Relaxed structures: amorphous Hf50La39Zr11 oxynitride with 13% N

A learned potential made each cell by melting and quenching, and DFT then relaxed it at 0 K.

A cell of the glass, with its volume free (Hf18La14N8O53Zr4), relaxed in r2SCAN+rVV10:
97
Lattice="11.2224 0 0 0 11.2224 0 0 0 11.2224" pbc="T T T"
O 5.973 5.285 0.129
N 2.898 5.801 0.15
O 10.283 2.717 0.29
Hf 9.376 7.031 0.414
O 4.603 0.255 0.653
Hf 5.967 7.243 0.701
Hf 2.98 1.604 0.824
O 4.8 2.801 0.837
O 10.097 0.135 0.915
O 5.44 9.187 1.074
La 0.503 9.51 1.12
O 0.548 6.952 1.173
Hf 8.489 3.257 1.261
Hf 6.503 10.848 1.294
O 2.797 8.892 1.498
O 7.27 1.609 1.563
O 9.521 5.132 1.608
O 1.432 2.979 1.742
O 1.641 0.325 1.839
Hf 2.58 6.917 1.822
Hf 11.156 1.574 1.903
O 7.744 7.294 1.948
O 4.67 6.887 2.226
O 7.913 10.053 2.451
Hf 5.564 2.474 2.742
O 7.249 4.005 2.668
O 3.617 1.734 2.926
N 9.704 2.613 3.052
O 10.554 9.022 3.058
O 5.789 0.304 3.153
La 3.622 10.595 3.297
O 4.64 4.108 3.429
Zr 8.633 8.499 3.485
Hf 9.541 4.805 3.669
La 6.159 5.803 3.695
O 2.409 6.11 3.673
La 8.178 0.702 3.84
O 0.168 0.632 3.987
La 2.499 3.686 4.029
O 9.648 6.758 4.176
O 11.146 4.246 4.736
O 6.514 2.216 4.848
O 7.303 7.755 4.859
O 2.5 8.801 4.957
Zr 10.845 2.192 5.107
La 0.192 9.685 5.104
O 9.009 9.967 5.247
N 8.164 4.853 5.296
Hf 3.055 6.897 5.485
O 3.93 11.201 5.466
O 4.853 6.05 5.661
O 3.774 2.971 5.884
N 9.128 1.582 5.984
Hf 8.529 6.726 6.069
Hf 5.031 1.453 6.221
O 2.376 5.243 6.333
Hf 7.801 3.18 6.395
O 0.922 2.449 6.553
O 10.367 7.028 6.88
O 6.518 0.014 6.978
Zr 4.489 4.514 7.012
Hf 8.474 11.172 7.128
La 0.221 4.841 7.282
La 3.246 9.967 7.34
O 0.954 10.066 7.305
O 3.404 7.628 7.427
N 6.073 3.19 7.48
O 7.343 6.852 7.678
O 9.015 3.873 7.941
O 4.038 1.141 7.972
O 9.008 9.642 8.367
La 1.66 1.552 8.74
La 11.182 8.289 8.723
N 8.31 1.051 8.837
La 6.726 8.766 8.898
N 4.299 5.089 8.951
O 1.211 6.211 8.998
O 0.233 3.421 9.122
O 4.909 10.199 9.237
La 7.361 5.2 9.341
Hf 3.099 6.84 9.328
La 6.019 1.268 9.398
O 10.787 0.758 9.507
Hf 9.608 2.542 9.466
O 2.288 8.719 9.805
O 9.757 5.811 10.176
O 4.81 7.765 10.259
Hf 9.338 10.743 10.287
O 2.681 2.943 10.508
O 7.922 3.228 10.508
O 2.484 0.159 10.56
O 7.574 7.352 10.573
O 7.337 10.61 10.681
N 10.058 8.828 10.802
Hf 4.196 4.38 10.874
Zr 3.8 9.738 10.876
La 0.628 4.708 11.136

A cell of the glass, with its volume free (Hf18La14N8O53Zr4), relaxed in r2SCAN+rVV10:
97
Lattice="11.2022 0 0 0 11.2022 0 0 0 11.2022" pbc="T T T"
O 6.362 1.198 0.075
O 1.5 8.735 0.116
O 10.027 9.216 0.13
Hf 5.855 8.367 0.33
O 10.219 3.463 0.429
O 4.62 3.344 0.624
O 6.926 6.703 0.8
O 1.324 4.794 0.946
Hf 5.412 5.205 0.855
N 10 0.448 1.068
La 7.943 2.906 1.122
O 7.155 9.862 1.082
La 2.51 2.083 1.173
Hf 0.553 10.053 1.385
La 2.515 6.821 1.471
O 4.014 0.155 1.607
O 4.416 8.608 1.704
Hf 5.931 0.265 1.863
Hf 11.046 4.245 2.31
O 4.139 5.525 2.324
O 6.684 4.651 2.366
N 1.615 0.105 2.672
O 6.442 1.923 2.743
O 1.78 8.661 2.759
O 9.118 4.142 2.956
O 10.431 9.728 2.952
Zr 10.475 0.664 3.124
N 0.354 2.521 3.067
Zr 3.387 9.961 3.126
O 9.23 7.162 3.25
O 3.022 2.726 3.378
O 0.785 5.743 3.382
Hf 7.949 5.749 3.614
O 5.823 10.379 3.6
O 8.589 0.55 3.747
La 8.106 9.268 3.652
La 5.039 3.605 3.773
O 6.614 7.256 4.032
La 0.016 7.894 4.318
Hf 1.928 1.37 4.427
N 3.369 11.149 4.923
O 0.08 0.693 5.134
La 8.755 2.573 5.06
O 3.828 8.42 5.054
La 1.6 4.676 5.306
O 4.973 5.245 5.446
O 8.078 5.048 5.47
Hf 5.304 7.203 5.506
O 6.291 2.591 5.584
O 10.686 3.792 5.644
O 9.453 9.098 5.601
La 6.014 0.299 5.719
O 2.284 2.633 6.037
O 1.262 8.88 6.207
N 10.867 6.535 6.525
Hf 3.054 9.868 6.469
O 8.326 0.572 6.564
O 6.554 8.536 6.552
La 10.745 10.711 7.002
Hf 9.899 4.819 7.145
O 2.514 5.87 7.142
La 6.365 4.27 7.266
O 8.624 3.165 7.437
O 4.798 10.38 7.43
La 8.702 8.06 7.498
Hf 1.17 7.342 7.565
O 5.175 6.635 7.742
O 1.938 11.061 7.762
La 1.882 2.239 8.24
O 8.257 5.761 8.196
O 3.24 8.346 8.23
Hf 8.357 1.406 8.382
O 0.105 4.159 8.393
Zr 5.483 8.621 8.389
O 6.416 2.026 8.486
O 10.979 8.621 8.544
O 10.66 1.313 8.653
O 4.251 4.103 8.948
Hf 3.566 6.004 8.901
O 8.641 10.518 8.979
N 7.109 7.979 9.608
N 1.505 6.466 9.659
O 3.602 1.383 9.863
La 2.856 10.303 9.893
Hf 5.221 2.441 10.078
Hf 7.931 6.167 10.214
O 4.983 9.552 10.173
Zr 0.338 4.797 10.324
Hf 11.128 7.855 10.34
O 8.715 1.512 10.402
O 1.227 2.843 10.402
O 6.846 4.372 10.567
N 9.944 6.208 10.601
Hf 10.782 1.639 10.699
O 4.446 6.591 10.778
Hf 8.623 10.606 10.995
O 1.128 0.259 11.069

A cell of the glass, with its volume free (Hf18La14N8O53Zr4), relaxed in r2SCAN+rVV10:
97
Lattice="11.0642 0 0 0 11.0642 0 0 0 11.0642" pbc="T T T"
O 4.547 3.466 0.129
O 8.973 6.928 0.113
Hf 1.361 9.805 0.134
La 0.867 5.51 0.287
O 6.709 5.406 0.382
La 10.62 1.826 0.545
O 8.598 0.583 0.57
Hf 4.97 9.272 0.642
O 9.545 4.099 0.653
Hf 3.007 2.075 0.967
N 1.538 0.544 1.066
O 1.421 3.359 1.258
Hf 7.542 7.53 1.483
Zr 4.878 4.95 1.674
O 3.034 5.778 1.712
O 8.909 8.979 1.796
O 1.118 8.875 1.891
O 4.125 0.837 2.146
O 6.325 9.38 2.136
O 6.848 2.126 2.163
O 5.695 6.762 2.442
O 3.776 9.041 2.462
O 3.814 3.311 2.619
La 8.486 3.926 2.743
O 0.743 6.365 2.702
La 8.182 11.037 2.822
O 9.672 1.915 2.961
O 8.348 6.426 3.008
Zr 2.507 7.42 3.007
O 6.044 4.354 3.336
La 1.926 10.832 3.277
Hf 5.288 1.962 3.399
La 10.334 8.049 3.406
La 1.796 4.255 3.479
Hf 5.164 9.516 4.006
N 6.199 0.216 4.218
O 10.502 4.304 4.246
Hf 6.585 6.195 4.238
O 3.02 6.02 4.379
O 10.162 10.337 4.373
O 1.78 2.005 4.488
O 1.727 8.658 4.538
O 6.691 8.198 4.598
N 3.54 10.944 4.989
La 10.53 1.967 5.133
O 7.967 4.997 5.264
O 5.045 2.259 5.472
O 4.321 8.439 5.641
Hf 9.894 5.337 5.779
O 9.873 7.412 5.764
O 5.677 5.99 6.035
Hf 3.063 1.707 6.095
Hf 2.678 9.501 6.245
O 7.731 10.214 6.157
Zr 6.324 0.608 6.29
Hf 9.703 9.866 6.337
O 7.688 2.078 6.477
La 3.411 6.022 6.631
O 0.701 5.485 6.745
N 10.069 0.658 7.034
O 1.238 2.312 7.035
O 9.788 3.717 7.002
La 6.616 8.244 7.004
O 0.614 9.672 7.021
O 3.538 3.605 7.07
La 6.405 3.996 7.051
N 2.719 0.186 7.578
O 5.447 10.326 7.631
O 2.344 7.869 7.668
La 0.012 7.511 8.114
O 9.106 8.824 8.061
Hf 0.684 0.569 8.203
Hf 8.975 2.049 8.179
Hf 0.591 3.926 8.198
O 4.834 7.521 8.442
O 5.224 1.919 8.473
O 7.529 6.285 8.696
O 5.128 4.885 8.889
Hf 4.245 0.168 9.013
O 7.877 0.662 9.065
N 10.798 2.248 9.232
Hf 3.734 3.479 9.164
O 7.836 3.474 9.234
O 10.468 5.378 9.255
N 2.11 4.707 9.386
Hf 3.104 7.813 9.558
Hf 5.899 6.473 9.827
O 11.06 10.443 9.877
O 3.07 1.677 10.009
Zr 8.692 5.192 10.176
La 8.589 9.821 10.164
O 1.221 7.707 10.299
N 3.245 9.674 10.291
O 5.552 10.924 10.694
La 6.711 1.914 10.766
O 6.618 8.315 10.786
O 4.339 7.234 11.054

A cell of the glass, with its volume free (Hf18La14N8O53Zr4), relaxed in r2SCAN+rVV10:
97
Lattice="11.1863 0 0 0 11.1863 0 0 0 11.1863" pbc="T T T"
Hf 0.102 3.72 0.577
O 9.745 2.52 0.708
Hf 2.891 6.287 0.774
O 4.386 1.841 0.879
O 5.98 10.606 0.871
O 7.596 8.425 1.038
La 10.201 7.199 1.123
N 11.183 9.314 1.104
O 8.873 11.024 1.231
O 2.07 4.294 1.322
O 2.785 10.894 1.329
Hf 6.313 1.929 1.62
O 4.638 5.73 1.599
O 7.211 3.678 1.688
Hf 5.763 7.479 1.708
Hf 1.858 8.961 1.729
O 10.71 4.861 2.138
N 1.335 6.889 2.107
O 3.867 8.209 2.17
Hf 7.409 10.105 2.379
O 7.048 6.229 2.649
La 10.642 11.038 2.683
La 2.981 1.628 2.943
O 0.434 2.117 3.025
O 7.219 0.826 3.053
Zr 1.356 5.096 3.206
O 5.229 2.579 3.273
La 8.827 4.314 3.389
N 6.154 8.713 3.512
O 2.036 9.877 3.597
La 5.182 4.806 3.736
O 9.497 6.75 3.718
Hf 4.153 9.39 3.837
O 8.778 9.603 3.79
O 4.502 0.092 3.923
O 2.858 4.046 4.13
Zr 7.643 7.297 4.335
O 11.178 4.624 4.689
O 1.767 6.741 4.893
Hf 11.176 2.241 5.016
O 7.403 5.391 5.118
N 10.599 0.299 5.169
La 6.184 1.432 5.175
O 9.176 2.885 5.199
Zr 10.973 6.736 5.2
O 10.875 8.714 5.24
O 1.988 1.755 5.332
O 4.836 6.419 5.396
O 3.698 8.959 5.737
Hf 9.267 10.037 5.798
La 1.386 10.086 5.841
O 4.849 3.47 5.996
O 8.133 8.064 6.213
Hf 2.929 3.352 6.258
Hf 3.193 6.971 6.406
O 7.575 10.932 6.436
O 4.89 0.299 6.825
O 7.17 2.75 7.031
O 2.525 5.147 7.042
La 5.953 9.136 6.968
O 11.102 2.943 7.097
O 10.575 6.393 7.088
Hf 9.009 3.401 7.229
La 6.099 5.157 7.325
O 10.027 9.421 7.652
O 1.374 0.097 7.836
O 4.708 7.239 7.873
O 2.101 7.934 7.975
N 2.723 2.374 8.109
O 8.428 5.092 8.11
Hf 9.277 7.621 8.098
Hf 3.463 0.39 8.21
La 6.741 1.053 8.608
Hf 0.736 1.906 8.601
La 0.924 5.716 8.903
O 9.067 2.333 8.972
O 7.498 7.837 8.974
N 5.409 9.861 9.107
O 5.897 4.103 9.436
Zr 3.733 8.188 9.476
O 4.606 1.261 9.619
O 10.488 7.555 9.697
La 0.599 9.624 9.675
N 2.94 10.239 9.721
O 8.147 10.644 9.758
O 1.083 3.332 10.006
N 2.97 5.811 10.022
O 11.056 0.688 10.06
La 3.738 3.498 10.171
Hf 6.868 9.154 10.322
La 7.942 4.114 10.521
Hf 9.169 0.918 10.757
O 10.319 5.1 10.752
O 7.254 1.83 10.915
O 5.246 7.856 10.959
O 2.364 8.145 11.091
Hf 4.217 11.098 11.139

A cell of the glass, with its volume free (Hf18La14N8O53Zr4), relaxed in r2SCAN+rVV10:
97
Lattice="11.0986 0 0 0 11.0986 0 0 0 11.0986" pbc="T T T"
Hf 0.069 2.028 0.156
La 3.433 3.211 0.21
N 2.565 8.483 0.27
La 7.615 0.792 0.352
O 5.241 1.565 0.416
Hf 10.811 5.276 0.425
O 8.961 6.171 0.542
La 4.989 9.354 0.453
O 1.117 3.739 0.584
La 9.472 8.537 0.628
O 3.048 5.383 1.384
O 7.233 9.684 1.414
O 0.216 7.003 1.521
O 5.387 4.384 1.56
N 0.277 9.96 1.613
O 7.742 2.974 1.667
Hf 1.53 8.471 2.036
N 10.84 1.913 2.109
O 10.225 4.474 2.322
O 3.131 2.276 2.404
O 4.408 7.541 2.422
O 3.317 10.021 2.421
O 8.564 0.599 2.603
La 5.702 2.355 2.808
Hf 10.69 0.125 3.039
Hf 4.681 5.602 2.974
O 8.936 8.426 3.015
Zr 9.138 2.731 3.098
La 1.401 3.826 3.051
La 8.888 6.174 3.333
Hf 7.579 9.951 3.41
O 5.689 0.036 3.527
Zr 3.044 0.569 3.537
O 6.505 6.224 3.775
O 1.942 8.284 4.004
Hf 4.197 8.829 3.993
O 2.989 5.246 4.12
O 1.235 0.242 4.215
O 5.428 4.023 4.391
O 6.192 8.751 4.354
O 9.43 10.355 4.475
O 8.614 4.199 4.589
O 10.113 1.873 4.724
O 0.045 6.262 4.737
O 4.067 1.759 4.852
O 7.362 1.852 4.863
O 1.478 3.068 5.28
Hf 2.096 6.659 5.283
O 3.711 10.405 5.284
Hf 5.593 0.62 5.607
Hf 6.151 7.059 5.612
N 4.077 7.467 5.555
La 10.366 8.478 5.582
Hf 8.998 0.708 5.912
Hf 6.984 3.757 5.897
O 8.323 7.12 5.867
O 7.352 10.508 5.875
La 3.672 3.757 6.238
La 10.665 4.234 6.211
La 1.413 1.09 6.597
O 10.542 10.616 6.656
O 5.809 2.327 6.825
N 5.942 5.366 6.844
O 1.343 8.052 6.821
N 1.805 5.308 6.89
O 8.471 3.743 7.316
O 5.27 10.798 7.398
O 10.607 2.121 7.497
La 3.497 9.194 7.503
O 6.153 8.068 7.611
O 8.373 0.597 7.908
O 3.137 2.094 7.856
O 10.317 6.18 7.894
Zr 8.438 6.881 7.917
Hf 7.115 9.912 7.962
Hf 1.216 6.57 8.238
N 8.887 8.825 8.315
O 1.336 10.57 8.477
Hf 5.301 6.206 8.671
O 3.274 7.039 8.735
Zr 10.288 10.444 8.71
Hf 9.062 2.449 8.841
La 5.027 1.401 9.007
O 7.235 6.103 9.311
O 4.67 4.605 9.706
O 3.691 10.313 9.726
O 7.271 2.558 9.763
O 6.575 10.459 9.79
O 11.079 9.156 10.073
N 9.812 0.827 10.171
O 1.205 5.965 10.206
O 9.947 3.662 10.321
Hf 1.777 10.253 10.447
O 5.073 7.22 10.602
O 1.815 1.123 10.944
Hf 3.127 6.644 10.895
La 7.116 4.556 11.067

A cell of the glass, with its volume free (Hf18La14N8O53Zr4), relaxed in r2SCAN+rVV10:
97
Lattice="11.1108 0 0 0 11.1108 0 0 0 11.1108" pbc="T T T"
O 0.155 7.523 0.494
O 9.406 3.354 0.588
O 1.214 3.1 0.836
La 7.277 7.415 0.8
O 2.852 8.354 0.919
La 3.391 1.375 1.259
O 6.282 1.592 1.308
La 0.788 9.535 1.279
Hf 10.579 1.906 1.414
La 10.54 5.45 1.458
O 5.077 5.739 1.454
O 5.701 9.435 1.476
Hf 7.312 10.866 1.623
Hf 7.643 3.153 1.739
Hf 3.209 6.632 1.702
O 8.677 9.351 1.694
N 8.811 1.206 2.284
O 0.952 0.866 2.375
O 8.059 5.108 2.36
O 1.698 5.85 2.771
O 3.77 2.791 3.001
O 10.547 3.488 3.003
O 3.913 10.941 3.009
O 3.935 7.571 3.414
O 6.635 7.866 3.432
Hf 5.088 9.256 3.417
O 0.208 9.101 3.484
La 1.718 3.582 3.616
O 9.954 6.4 3.556
O 6.789 10.679 3.694
N 7.283 3.095 3.827
La 5.83 5.625 3.755
La 8.783 8.677 3.925
Hf 8.101 1.277 4.337
Hf 9.027 4.526 4.309
La 0.443 0.109 4.505
La 4.476 1.398 4.672
La 0.732 7.156 4.734
O 2.026 1.676 5.107
O 9.327 10.672 5.207
O 9.6 2.251 5.327
N 7.547 5.511 5.316
O 4.442 4.669 5.444
O 4.56 9.968 5.54
O 6.717 1.249 5.886
O 1.601 4.254 5.881
O 10.217 5.302 5.905
O 9.916 8.097 6.071
O 1.415 9.379 6.117
Zr 8.506 6.573 6.72
La 6.293 3.655 6.785
O 4.08 7.284 6.823
Hf 3.27 5.377 6.88
O 7.143 8.122 6.934
Zr 3.331 9.208 6.889
O 3.705 2.298 7.015
Zr 1.598 2.409 6.989
O 1.573 6.623 6.969
Hf 10.613 9.729 7.092
La 6.649 10.396 7.106
N 0.284 0.627 7.304
Hf 9.5 1.759 7.339
O 8.349 3.395 7.42
Hf 0.295 5.171 7.571
O 10.887 3.186 7.813
O 8.89 10.735 7.821
O 7.26 5.743 8.136
O 2.151 4.302 8.231
Hf 5.726 7.105 8.193
O 9.898 6.35 8.272
O 4.991 9.157 8.277
O 2.966 10.805 8.296
O 5.881 1.679 8.41
O 4.715 5.199 8.353
Hf 3.907 1.577 8.888
N 0 9.371 9.049
O 1.844 1.98 9.212
Hf 1.139 0.034 9.35
O 8.609 1.667 9.37
La 8.776 4.289 9.577
O 0.262 5.133 9.861
Hf 10.265 7.497 9.903
Zr 9.088 10.657 9.897
O 8.664 8.63 10.021
O 3.892 3.176 10.232
N 5.565 7.093 10.213
Hf 6.635 1.646 10.283
Hf 1.88 3.977 10.258
O 4.733 0.653 10.48
Hf 5.032 5.016 10.573
La 4.403 9.411 10.588
N 7.265 10.826 10.668
N 6.706 3.774 10.845
O 10.735 0.462 10.902
O 9.004 6.224 10.946
O 2.273 10.762 10.957
O 2.956 5.447 11.095
